Relaxed structures from a DFT study of interstitial H in amorphous In-Ga-Zn oxide (In:Ga:Zn = 1:4:1)

They can include metastable forms and reference structures, such as a clean host or a free molecule. Learned potentials proposed many of the starting structures, and made any amorphous part.

A periodic cell (Ga48HIn12O102Zn12, charge +1), relaxed in r2SCAN:
175
Lattice="12.9088 0 0 0 12.9088 0 0 0 12.9088" pbc="T T T"
In 2.736 10.062 0.041
O 8.073 1.178 0.172
O 10.876 9.28 0.32
In 1.263 0.154 0.411
O 6.875 6.101 0.433
O 4.87 10.809 0.459
Ga 7.089 4.202 0.636
O 12.377 1.263 0.766
O 12.809 3.812 0.891
Zn 10.749 0.192 1.026
Ga 0.932 5.34 1.117
Ga 6.289 9.662 1.097
Ga 4.569 12.541 1.15
O 10.033 2.152 1.225
Ga 8.878 6.572 1.169
O 7.846 10.677 1.209
O 12.858 11.472 1.189
O 4.28 6.617 1.429
In 11.909 7.87 1.505
O 8.704 4.77 1.633
O 3.756 2.563 1.725
O 2.814 12.453 1.663
O 6.881 2.829 1.861
Ga 11.69 2.707 1.992
O 2.365 9.644 2.022
Ga 8.405 1.703 2.059
O 0.715 6.882 2.095
Ga 6.035 6.966 2.104
O 7.734 7.796 2.069
O 10.264 7.021 2.355
O 5.404 8.816 2.486
O 5.485 0.293 2.564
Ga 0.749 10.498 2.568
O 9.292 12.809 2.682
O 1.698 4.663 2.824
Ga 2.536 3.069 2.97
Ga 8.399 11.108 2.975
In 5.36 2.358 3.124
Zn 3.618 5.688 3.062
Ga 3.644 8.977 3.134
O 12.68 9.069 3.12
O 11.262 4.075 3.185
Ga 9.421 4.319 3.289
O 11.801 1.37 3.492
O 1.756 1.557 3.575
O 5.619 5.969 3.587
Zn 2.746 12.781 3.614
O 8.798 2.561 3.711
O 2.912 7.392 3.811
Ga 0.911 7.697 3.831
O 9.466 9.944 3.842
In 9.037 7.855 3.902
O 1.298 11.526 3.949
Ga 10.55 0.159 4.117
O 3.966 3.769 4.08
Zn 12.851 4.69 4.144
O 6.932 11.117 4.069
O 8.831 5.666 4.416
Zn 5.683 12.477 4.359
O 4.191 10.102 4.472
Zn 6.115 9.449 4.613
O 11.454 11.568 4.621
Ga 0.293 1.591 4.676
O 12.796 6.458 4.779
O 6.096 1.483 4.983
O 7.24 7.959 5.042
Ga 6.068 6.546 5.296
O 3.912 12.737 5.263
O 0.41 3.253 5.42
O 10.425 8.255 5.514
O 1.446 8.558 5.452
Ga 10.562 10.12 5.515
Ga 0.295 11.393 5.492
In 8.048 1.864 5.612
O 9.69 0.595 5.666
Ga 2.959 7.514 5.835
Ga 3.923 4.364 5.885
Ga 3.477 11.006 5.927
O 0.358 0.333 6.022
O 4.788 7.75 5.963
Ga 11.7 7.108 6.069
Ga 8.971 5.345 6.204
O 2.657 5.683 6.224
O 5.609 4.981 6.282
Zn 4.554 1.369 6.511
O 8.24 3.678 6.457
O 10.699 5.643 6.63
O 12.308 10.152 6.567
O 3.169 2.887 6.68
O 1.822 10.971 6.663
O 9.508 10.899 6.896
Ga 1.399 3.336 6.985
O 4.697 10.465 7.193
Ga 0.98 9.325 7.278
O 7.707 6.028 7.399
Ga 9.941 12.636 7.35
O 5.908 2.473 7.635
Ga 6.789 4.16 7.615
Zn 5.346 8.621 7.611
O 12.568 7.575 7.703
O 2.456 8.105 7.686
Ga 0.321 0.324 7.857
O 0.468 4.59 7.949
O 8.658 1.06 7.976
Zn 11.425 4.726 8.094
In 1.593 6.272 8.19
O 11.498 0.025 8.317
O 1.013 2.033 8.313
O 4.366 0.4 8.412
O 7.043 8.782 8.472
O 11.148 2.893 8.553
Ga 5.018 11.556 8.629
Ga 7.989 7.252 8.723
O 9.589 8.195 8.701
In 8.566 10.138 8.696
O 6.851 11.66 8.704
Ga 9.458 2.422 9.011
O 8.399 3.875 9.03
Ga 11.257 7.551 9.041
O 4.708 7.511 9.124
O 1.475 12.562 9.111
Ga 5.264 1.946 9.259
O 2.969 5.045 9.297
O 1.305 9.704 9.346
O 5.926 4.512 9.375
Ga 7.848 0.088 9.464
Zn 2.648 1.071 9.51
O 9.358 11.884 9.499
Ga 12.679 2.719 9.559
Ga 4.591 5.768 9.615
O 11.023 5.827 9.634
In 3.109 8.696 9.764
O 4.368 10.499 10.031
O 6.68 1.306 10.301
O 3.823 2.292 10.345
O 1.424 7.008 10.269
Ga 1.124 11.236 10.308
Ga 7.506 4.589 10.411
O 7.57 6.481 10.418
In 10.986 12.798 10.493
O 9.407 1.413 10.605
O 11.614 8.344 10.668
O 12.473 1.363 10.808
Zn 1.806 5.058 10.847
O 0.252 3.958 10.853
O 12.326 11.301 11.005
O 8.838 9.627 11.197
Zn 5.698 10.462 11.366
O 4.877 6.132 11.471
Ga 0.339 7.842 11.463
In 11.186 5.32 11.627
O 7.14 11.818 11.604
Ga 10.078 8.445 11.748
Ga 6.474 7.095 11.791
O 10.89 3.349 11.922
O 3.27 8.362 11.923
O 2.086 11.693 11.851
O 8.059 3.817 11.97
Ga 6.659 0.657 12.06
Ga 9.336 2.421 12.236
H 5.156 4.684 12.168
Ga 12.82 2.622 12.27
O 6.3 8.81 12.34
O 1.767 1.963 12.424
O 9.68 6.752 12.387
Ga 8.643 11.026 12.389
In 3.759 2.51 12.504
O 10.256 11.937 12.525
O 4.938 0.726 12.625
O 5.402 3.834 12.603
O 12.583 6.497 12.65
O 0.658 9.256 12.581
O 2.316 5.33 12.726
Ga 3.556 6.707 12.691
Ga 12.109 10.532 12.655

A periodic cell (Ga48HIn12O102Zn12, charge +1), relaxed in HSE06:
175
Lattice="12.9088 0 0 0 12.9088 0 0 0 12.9088" pbc="T T T"
In 2.732 10.053 0.02
O 8.075 1.201 0.165
O 10.916 9.265 0.334
In 1.266 0.147 0.39
O 6.874 6.09 0.443
O 4.852 10.811 0.463
Ga 7.088 4.193 0.632
O 12.395 1.257 0.768
O 12.842 3.794 0.901
Zn 10.757 0.194 1.003
Ga 0.936 5.34 1.116
Ga 6.271 9.68 1.096
Ga 4.554 12.54 1.149
O 10.05 2.139 1.214
Ga 8.873 6.56 1.185
O 7.838 10.668 1.226
O 12.883 11.461 1.168
O 4.279 6.658 1.414
In 11.895 7.854 1.534
O 8.709 4.76 1.631
O 3.755 2.563 1.719
O 2.801 12.476 1.654
O 6.888 2.829 1.871
Ga 8.422 1.714 2.044
Ga 11.701 2.701 1.985
O 2.382 9.664 2.003
O 0.68 6.858 2.114
Ga 6.029 6.972 2.103
O 7.734 7.767 2.088
O 10.252 7.02 2.372
O 5.41 8.829 2.492
O 5.442 0.288 2.577
Ga 0.767 10.501 2.553
O 9.281 12.814 2.69
O 1.739 4.673 2.814
Ga 2.554 3.073 2.975
Zn 3.596 5.714 3.036
Ga 8.398 11.107 2.982
In 5.357 2.349 3.108
Ga 3.645 8.987 3.126
O 12.703 9.072 3.104
O 11.276 4.075 3.169
Ga 9.441 4.333 3.281
O 11.806 1.375 3.493
O 1.764 1.577 3.6
O 5.585 5.98 3.578
Zn 2.737 12.793 3.612
O 8.82 2.576 3.688
O 2.896 7.415 3.8
Ga 0.902 7.698 3.838
O 9.458 9.938 3.848
In 9.028 7.851 3.914
O 1.286 11.534 3.938
Ga 10.547 0.172 4.106
O 3.986 3.738 4.086
O 6.94 11.125 4.082
Zn 12.84 4.699 4.16
O 8.85 5.656 4.428
Zn 5.69 12.487 4.365
O 4.183 10.102 4.469
Zn 6.116 9.452 4.598
O 11.438 11.585 4.63
Ga 0.293 1.597 4.681
O 12.782 6.468 4.788
O 6.114 1.493 4.966
O 7.228 7.944 5.031
Ga 6.044 6.547 5.281
O 3.916 12.737 5.268
O 0.401 3.253 5.427
O 10.423 8.26 5.512
O 1.441 8.547 5.459
Ga 10.565 10.121 5.507
Ga 0.294 11.398 5.482
O 9.681 0.628 5.648
In 8.053 1.899 5.553
Ga 2.956 7.513 5.831
Ga 3.929 4.361 5.876
Ga 3.48 11.009 5.923
O 0.34 0.334 6.024
O 4.779 7.751 5.958
Ga 11.688 7.109 6.083
Ga 8.971 5.335 6.215
O 2.674 5.686 6.213
O 5.614 4.984 6.275
Zn 4.545 1.377 6.513
O 8.228 3.671 6.459
O 12.311 10.154 6.546
O 10.694 5.645 6.646
O 1.821 10.966 6.641
O 3.156 2.899 6.679
O 9.518 10.925 6.889
Ga 1.391 3.344 6.989
O 4.694 10.466 7.187
Ga 0.979 9.324 7.264
Ga 9.95 12.665 7.307
O 7.728 6.015 7.422
O 5.888 2.481 7.649
Ga 6.782 4.16 7.619
Zn 5.341 8.619 7.61
O 12.55 7.588 7.708
O 2.447 8.101 7.683
Ga 0.302 0.334 7.857
O 0.483 4.62 7.931
O 8.682 1.033 7.997
Zn 11.445 4.74 8.113
In 1.613 6.277 8.194
O 11.479 0.025 8.316
O 0.989 2.041 8.313
O 4.371 0.385 8.415
O 7.059 8.78 8.44
O 11.142 2.908 8.571
In 8.566 10.144 8.646
Ga 5.026 11.544 8.622
Ga 7.999 7.259 8.726
O 9.591 8.212 8.707
O 6.857 11.65 8.687
Ga 9.459 2.41 9.018
O 8.386 3.848 9.035
O 4.691 7.524 9.125
Ga 11.256 7.565 9.053
O 1.45 12.573 9.109
Ga 5.274 1.909 9.263
O 2.976 5.067 9.311
O 1.319 9.72 9.323
O 5.938 4.548 9.367
Ga 7.861 0.061 9.458
Zn 2.653 1.063 9.499
Ga 12.66 2.691 9.578
Ga 4.597 5.784 9.622
O 9.336 11.835 9.566
O 11.027 5.842 9.651
In 3.101 8.707 9.757
O 4.379 10.493 10.022
O 6.69 1.264 10.296
O 1.404 7.011 10.261
Ga 1.115 11.236 10.297
O 3.844 2.264 10.352
Ga 7.513 4.604 10.4
O 7.58 6.492 10.426
In 10.971 12.774 10.497
O 9.427 1.415 10.612
O 11.607 8.34 10.687
O 12.445 1.348 10.825
O 0.26 3.932 10.85
Zn 1.79 5.066 10.846
O 12.324 11.293 11.005
O 8.815 9.582 11.265
Zn 5.698 10.443 11.367
O 4.89 6.135 11.474
Ga 0.328 7.823 11.471
In 11.174 5.329 11.633
O 7.131 11.798 11.636
Ga 6.487 7.09 11.807
Ga 10.085 8.437 11.781
O 2.079 11.681 11.841
O 10.895 3.371 11.946
O 3.273 8.37 11.899
O 8.048 3.818 11.96
Ga 6.673 0.641 12.061
Ga 9.341 2.433 12.225
H 5.152 4.68 12.18
Ga 12.835 2.618 12.274
O 1.78 1.947 12.408
O 9.687 6.745 12.413
O 6.274 8.796 12.362
Ga 8.642 11.011 12.399
In 3.771 2.485 12.504
O 10.247 11.928 12.528
O 4.959 0.725 12.639
O 5.387 3.836 12.618
O 0.683 9.248 12.554
Ga 12.141 10.508 12.648
O 2.305 5.372 12.72
O 12.571 6.488 12.655
Ga 3.564 6.722 12.676

A periodic cell (Ga48HIn12O102Zn12, charge +1), relaxed in r2SCAN:
175
Lattice="12.9088 0 0 0 12.9088 0 0 0 12.9088" pbc="T T T"
O 8.098 1.446 0.234
In 1.334 0.167 0.363
O 10.815 9.35 0.357
O 4.744 10.84 0.441
Ga 7.319 4.09 0.591
O 6.822 5.924 0.626
O 12.521 1.275 0.74
Ga 6.136 9.713 0.821
O 0.169 3.696 0.989
O 7.705 10.739 1.027
Zn 10.932 0.159 1.061
Ga 4.602 12.583 1.059
Ga 0.914 5.365 1.158
O 12.822 11.506 1.158
O 10.182 2.083 1.285
Ga 8.896 6.558 1.302
O 4.227 6.681 1.465
In 11.899 7.892 1.459
O 3.864 2.845 1.568
O 8.934 4.733 1.644
O 2.853 12.549 1.63
Ga 11.826 2.664 2.018
O 7.012 2.959 2.026
O 2.353 9.699 1.966
Ga 8.52 1.76 2.13
O 0.693 6.921 2.093
Ga 6.003 6.963 2.15
O 7.734 7.685 2.207
O 5.43 8.86 2.346
O 10.306 7.067 2.426
O 5.483 0.341 2.507
Ga 0.752 10.535 2.518
O 9.285 12.812 2.699
Ga 8.287 11.191 2.754
Ga 2.596 3.129 2.869
O 1.778 4.754 2.878
Ga 3.67 9.007 3.025
In 5.402 2.393 3.103
Zn 3.557 5.766 3.102
O 12.643 9.132 3.089
O 11.401 4.049 3.191
H 10.398 10 3.16
Ga 9.562 4.299 3.345
O 9.463 9.911 3.395
O 11.84 1.251 3.495
O 1.783 1.614 3.453
Zn 2.78 12.82 3.565
O 5.498 6.067 3.669
O 8.958 2.55 3.804
O 2.855 7.507 3.81
Ga 0.845 7.747 3.837
O 1.268 11.602 3.887
In 9.025 7.807 3.969
O 7.004 11.103 4.025
O 3.992 3.677 4.084
Ga 10.529 0.125 4.192
Zn 0.045 4.711 4.186
Zn 5.766 12.508 4.288
O 4.234 10.086 4.402
O 8.901 5.645 4.459
Zn 6.121 9.452 4.545
Ga 0.36 1.579 4.63
O 11.401 11.464 4.663
O 12.7 6.492 4.752
O 6.182 1.456 4.925
O 7.231 7.984 5.093
O 3.959 12.736 5.174
O 0.418 3.226 5.393
Ga 6.026 6.568 5.374
O 10.476 8.399 5.468
O 1.343 8.531 5.514
Ga 0.377 11.437 5.482
O 9.671 0.524 5.745
In 8.065 1.859 5.7
Ga 2.926 7.524 5.807
Ga 3.902 4.332 5.875
Ga 10.74 10.169 5.885
Ga 3.595 11.015 5.88
O 0.416 0.347 6.016
O 4.751 7.758 6.037
O 2.635 5.689 6.143
Ga 11.662 7.132 6.09
O 5.582 4.971 6.273
Ga 8.892 5.358 6.267
Zn 4.531 1.327 6.473
O 8.231 3.684 6.551
O 1.927 10.964 6.581
O 3.11 2.886 6.679
O 10.584 5.781 6.744
O 12.406 10.313 6.727
Ga 1.353 3.353 6.992
O 9.482 10.86 7.02
O 4.834 10.457 7.113
Ga 1.05 9.39 7.309
O 7.607 6.077 7.422
O 5.818 2.471 7.54
Ga 9.871 12.64 7.508
Ga 6.705 4.141 7.675
O 12.464 7.625 7.737
O 2.455 8.095 7.698
Zn 5.275 8.609 7.676
O 0.354 4.68 7.787
Ga 0.349 0.39 7.869
O 8.557 1.038 8.027
Zn 11.345 4.755 8.131
In 1.484 6.306 8.131
O 11.521 0.064 8.32
O 4.455 0.304 8.291
O 0.86 2.127 8.318
O 10.97 2.958 8.611
Ga 5.02 11.505 8.636
O 9.462 8.125 8.756
O 6.928 8.714 8.844
In 8.552 10.096 8.845
O 6.864 11.521 8.809
Ga 7.901 7.102 8.909
Ga 5.136 1.856 9.141
Ga 9.271 2.434 9.051
O 8.134 3.815 9.143
Ga 11.163 7.526 9.088
O 1.243 9.79 9.245
O 1.501 12.703 9.176
O 5.736 4.498 9.307
O 2.864 5.184 9.273
O 4.675 7.582 9.309
O 9.396 11.93 9.449
Ga 7.754 0.001 9.642
Ga 12.507 2.727 9.57
Ga 4.515 5.778 9.686
O 10.962 5.814 9.722
In 2.903 8.643 9.798
O 4.34 10.317 9.918
Zn 2.194 1.315 10.164
O 6.653 1.467 10.176
O 1.251 7.082 10.248
Ga 1.073 11.296 10.241
O 3.79 2.361 10.279
Zn 5.79 9.186 10.448
O 7.44 6.234 10.504
In 10.988 12.833 10.499
Ga 7.123 4.213 10.624
O 9.466 1.477 10.666
O 11.462 8.376 10.706
O 12.511 1.347 10.813
O 0.38 3.86 10.777
Zn 1.719 5.155 10.831
O 12.288 11.275 10.962
O 8.755 9.766 11.172
O 4.798 5.99 11.548
Ga 0.142 7.762 11.518
O 7.382 12.292 11.47
In 10.701 5.33 11.718
Ga 9.951 8.567 11.809
O 2.029 11.664 11.809
Ga 6.453 6.781 11.946
O 3.24 8.328 11.909
Ga 6.688 1.061 12.02
O 11.101 3.368 12.048
O 8.541 4.069 11.981
O 6.084 3.421 12.116
O 1.924 1.879 12.164
O 6.279 8.588 12.241
Ga 9.52 2.446 12.297
Ga 0.032 2.676 12.254
Ga 8.598 11.245 12.305
In 3.991 2.673 12.375
O 9.453 6.909 12.456
O 10.288 11.991 12.543
O 4.976 0.804 12.587
O 0.575 9.189 12.605
Ga 12.097 10.535 12.624
O 2.21 5.411 12.712
O 12.344 6.432 12.676
Ga 3.535 6.688 12.714
In 2.759 10.06 12.877

A periodic cell (Ga48HIn12O102Zn12, charge +1), relaxed in HSE06:
175
Lattice="12.9088 0 0 0 12.9088 0 0 0 12.9088" pbc="T T T"
O 8.104 1.455 0.228
In 1.336 0.167 0.354
O 10.852 9.335 0.353
O 4.738 10.845 0.449
Ga 7.308 4.085 0.584
O 6.817 5.923 0.627
O 12.537 1.278 0.75
Ga 6.132 9.719 0.815
Zn 10.944 0.162 1.045
O 0.167 3.7 0.988
O 7.705 10.735 1.028
O 12.841 11.502 1.142
Ga 4.592 12.583 1.072
Ga 0.929 5.356 1.167
O 10.192 2.076 1.274
Ga 8.887 6.55 1.305
O 4.225 6.717 1.445
In 11.886 7.87 1.473
O 3.875 2.842 1.566
O 8.922 4.731 1.648
O 2.843 12.568 1.625
O 2.368 9.716 1.947
Ga 11.827 2.664 2.015
O 7.015 2.946 2.017
Ga 8.534 1.768 2.118
O 0.66 6.891 2.113
Ga 5.997 6.966 2.143
O 7.73 7.665 2.215
O 5.434 8.868 2.342
O 10.291 7.066 2.431
O 5.448 0.343 2.527
Ga 0.764 10.534 2.502
O 9.281 12.815 2.709
Ga 8.293 11.19 2.751
Ga 2.623 3.122 2.881
O 1.808 4.745 2.868
Ga 3.671 9.019 3.016
In 5.417 2.386 3.102
Zn 3.536 5.802 3.072
O 12.662 9.127 3.068
O 11.402 4.047 3.184
H 10.393 9.996 3.173
Ga 9.569 4.311 3.339
O 9.456 9.894 3.373
O 11.834 1.254 3.505
O 1.783 1.627 3.471
Zn 2.769 12.828 3.569
O 5.467 6.071 3.652
O 8.968 2.563 3.786
O 2.839 7.531 3.798
Ga 0.835 7.748 3.843
O 1.258 11.598 3.879
In 9.017 7.797 3.972
O 7.013 11.108 4.02
O 4.013 3.629 4.097
Ga 10.527 0.124 4.197
Zn 0.031 4.717 4.196
Zn 5.78 12.519 4.3
O 4.236 10.084 4.397
O 8.911 5.639 4.469
Zn 6.13 9.456 4.52
Ga 0.355 1.583 4.634
O 11.386 11.461 4.67
O 12.69 6.499 4.76
O 6.215 1.461 4.915
O 7.217 7.965 5.074
O 3.966 12.736 5.181
O 0.408 3.227 5.396
Ga 6 6.565 5.353
O 10.468 8.4 5.466
O 1.342 8.52 5.519
Ga 0.378 11.439 5.476
O 9.665 0.532 5.747
In 8.088 1.879 5.656
Ga 2.921 7.517 5.801
Ga 3.906 4.325 5.869
Ga 10.744 10.165 5.896
Ga 3.605 11.016 5.874
O 0.405 0.344 6.016
O 4.74 7.752 6.033
O 2.647 5.687 6.128
Ga 11.645 7.127 6.098
O 5.586 4.972 6.262
Ga 8.886 5.345 6.274
Zn 4.506 1.327 6.495
O 8.217 3.673 6.552
O 1.934 10.958 6.558
O 3.091 2.897 6.678
O 10.576 5.769 6.744
O 12.415 10.31 6.714
Ga 1.339 3.361 6.994
O 9.491 10.858 7.032
O 4.837 10.458 7.109
Ga 1.061 9.396 7.297
O 7.62 6.062 7.44
Ga 9.864 12.639 7.511
O 5.781 2.483 7.56
Ga 6.694 4.136 7.679
O 12.444 7.621 7.737
O 2.444 8.09 7.697
Zn 5.274 8.608 7.668
O 0.362 4.704 7.775
Ga 0.331 0.404 7.867
O 8.564 1.02 8.052
Zn 11.356 4.765 8.141
In 1.488 6.313 8.137
O 11.509 0.07 8.323
O 4.466 0.29 8.303
O 0.825 2.14 8.31
O 10.956 2.976 8.639
Ga 5.032 11.493 8.633
O 9.459 8.124 8.766
O 6.933 8.708 8.843
In 8.555 10.086 8.849
O 6.873 11.504 8.814
Ga 7.901 7.098 8.915
Ga 9.264 2.425 9.065
Ga 11.161 7.531 9.093
Ga 5.144 1.833 9.157
O 8.108 3.785 9.151
O 1.262 9.809 9.228
O 1.48 12.722 9.177
O 5.741 4.534 9.306
O 2.86 5.205 9.284
O 4.662 7.594 9.301
O 9.401 11.908 9.461
Ga 12.487 2.71 9.586
Ga 7.764 12.89 9.641
Ga 4.511 5.793 9.687
O 10.969 5.824 9.735
In 2.9 8.654 9.788
O 4.341 10.316 9.908
Zn 2.195 1.317 10.179
O 6.654 1.432 10.188
O 1.245 7.094 10.242
Ga 1.073 11.305 10.233
O 3.807 2.34 10.3
Zn 5.78 9.171 10.44
O 7.444 6.242 10.515
In 10.984 12.819 10.501
Ga 7.115 4.226 10.627
O 9.482 1.474 10.676
O 11.466 8.38 10.704
O 12.49 1.342 10.83
O 0.388 3.838 10.776
Zn 1.7 5.163 10.832
O 12.294 11.277 10.96
O 8.769 9.747 11.189
O 4.795 6.02 11.541
Ga 0.144 7.769 11.517
O 7.405 12.27 11.472
In 10.72 5.343 11.721
Ga 9.969 8.557 11.819
O 2.027 11.668 11.803
O 3.241 8.35 11.89
Ga 6.712 1.019 12.022
O 8.53 4.066 11.983
Ga 6.452 6.783 11.953
O 11.101 3.389 12.058
O 6.069 3.451 12.112
O 1.929 1.873 12.169
O 6.273 8.589 12.243
Ga 9.522 2.461 12.288
Ga 0.033 2.675 12.261
Ga 8.615 11.225 12.309
In 4.015 2.645 12.383
O 9.469 6.903 12.469
O 10.294 11.981 12.544
O 5.006 0.796 12.607
O 0.604 9.199 12.576
Ga 12.124 10.523 12.616
O 2.196 5.455 12.709
O 12.337 6.453 12.672
Ga 3.53 6.714 12.698
In 2.763 10.069 12.861

A periodic cell (Ga48HIn12O102Zn12, charge +1), relaxed in r2SCAN:
175
Lattice="12.9088 0 0 0 12.9088 0 0 0 12.9088" pbc="T T T"
O 8.13 1.423 0.232
In 1.278 0.145 0.273
O 10.788 9.345 0.349
O 4.766 10.829 0.441
Ga 7.321 4.071 0.591
O 6.82 5.905 0.627
O 12.513 1.28 0.708
Ga 6.156 9.703 0.829
O 0.19 3.693 0.974
O 7.719 10.746 1.016
Ga 4.515 12.557 1.042
Zn 10.943 0.147 1.062
Ga 0.902 5.38 1.147
O 12.782 11.503 1.154
O 10.204 2.096 1.273
Ga 8.899 6.552 1.29
O 3.878 2.922 1.548
O 4.234 6.696 1.466
In 11.906 7.92 1.46
O 2.741 12.383 1.508
O 8.918 4.727 1.65
Ga 11.847 2.669 2.005
O 7.001 2.892 2.002
O 2.345 9.643 1.966
Ga 8.563 1.779 2.132
O 0.689 6.931 2.091
Ga 6.012 6.958 2.147
O 7.741 7.691 2.185
O 10.313 7.061 2.412
O 5.444 8.864 2.364
Ga 0.781 10.566 2.508
O 4.978 0.341 2.682
Ga 8.328 11.197 2.733
O 9.323 12.82 2.69
Ga 2.594 3.143 2.843
O 1.774 4.764 2.867
Ga 3.673 9 3.035
In 5.382 2.413 3.116
Zn 3.568 5.762 3.098
O 12.661 9.159 3.088
O 11.429 4.069 3.165
H 10.426 10.017 3.186
Ga 9.599 4.324 3.339
O 1.85 1.589 3.412
O 9.482 9.911 3.384
O 11.884 1.254 3.471
Zn 2.917 12.822 3.485
O 5.518 6.059 3.664
O 9.009 2.576 3.791
O 2.866 7.496 3.818
Ga 0.851 7.759 3.83
O 6.992 11.134 3.949
O 1.338 11.624 3.875
In 9.036 7.809 3.956
O 3.978 3.698 4.08
Ga 10.58 0.129 4.184
Zn 0.071 4.718 4.174
Zn 5.775 12.525 4.337
O 4.243 10.097 4.401
O 8.915 5.655 4.456
Zn 6.137 9.461 4.479
Ga 0.43 1.551 4.589
O 11.434 11.457 4.635
O 12.704 6.497 4.742
O 6.287 1.456 4.826
O 7.233 7.996 5.067
O 0.459 3.208 5.346
O 3.992 12.74 5.273
Ga 6.034 6.571 5.372
O 10.487 8.404 5.456
O 1.351 8.528 5.511
Ga 0.424 11.43 5.461
O 9.715 0.529 5.732
In 8.118 1.869 5.667
Ga 2.929 7.512 5.81
Ga 3.901 4.329 5.876
Ga 10.764 10.174 5.873
Ga 3.613 11.008 5.898
O 0.432 0.341 5.995
O 4.754 7.744 6.041
O 2.631 5.678 6.147
Ga 11.665 7.13 6.083
O 5.584 4.963 6.267
Ga 8.889 5.363 6.264
O 8.225 3.687 6.539
Zn 4.433 1.297 6.557
O 1.941 10.951 6.586
O 3.104 2.888 6.687
O 10.581 5.785 6.74
O 12.424 10.322 6.71
Ga 1.341 3.355 6.969
O 9.493 10.86 7.002
O 4.831 10.441 7.144
Ga 1.053 9.379 7.301
O 7.6 6.084 7.41
O 5.797 2.441 7.525
Ga 9.879 12.637 7.497
Ga 6.694 4.119 7.659
O 12.465 7.627 7.73
O 2.461 8.083 7.698
Zn 5.274 8.595 7.679
Ga 0.348 0.39 7.844
O 0.345 4.686 7.755
O 8.566 1.036 8.011
Zn 11.341 4.755 8.125
In 1.485 6.298 8.133
O 11.525 0.063 8.309
O 0.859 2.128 8.295
O 4.43 0.295 8.372
O 10.975 2.955 8.601
Ga 5.02 11.493 8.662
O 9.461 8.122 8.75
O 6.928 8.71 8.847
In 8.55 10.094 8.829
O 6.868 11.526 8.795
Ga 7.899 7.098 8.904
Ga 9.277 2.43 9.04
O 8.132 3.806 9.128
Ga 11.165 7.527 9.08
Ga 5.152 1.863 9.158
O 1.235 9.769 9.229
O 1.494 12.699 9.154
O 5.731 4.473 9.302
O 2.865 5.177 9.273
O 4.678 7.571 9.318
O 9.4 11.926 9.436
Ga 7.761 0 9.634
Ga 12.515 2.721 9.556
Ga 4.518 5.765 9.687
O 10.96 5.814 9.713
In 2.905 8.641 9.802
O 4.346 10.305 9.943
Zn 2.218 1.297 10.142
O 6.668 1.47 10.181
O 1.251 7.081 10.249
Ga 1.06 11.283 10.204
O 3.802 2.362 10.291
O 7.43 6.221 10.495
Zn 5.791 9.162 10.457
In 10.993 12.832 10.486
Ga 7.132 4.201 10.617
O 9.473 1.475 10.654
O 11.459 8.369 10.703
O 12.518 1.343 10.8
O 0.384 3.863 10.757
Zn 1.725 5.157 10.835
O 12.284 11.27 10.95
O 8.75 9.761 11.158
Ga 0.141 7.762 11.52
O 7.383 12.289 11.459
O 4.792 5.983 11.552
In 10.711 5.331 11.708
Ga 9.941 8.557 11.798
O 2.028 11.642 11.753
Ga 6.453 6.762 11.948
O 3.231 8.342 11.917
Ga 6.708 1.06 12.026
O 11.111 3.37 12.029
O 8.546 4.058 11.979
O 1.93 1.875 12.141
O 6.097 3.405 12.11
Ga 0.041 2.684 12.236
Ga 9.536 2.441 12.287
O 6.286 8.569 12.253
Ga 8.604 11.243 12.288
In 3.994 2.679 12.376
O 9.444 6.896 12.44
O 10.293 11.988 12.529
O 0.551 9.187 12.616
Ga 12.068 10.531 12.614
O 5.013 0.823 12.66
O 2.208 5.429 12.711
O 12.345 6.428 12.678
Ga 3.534 6.703 12.717
In 2.752 10.082 12.892
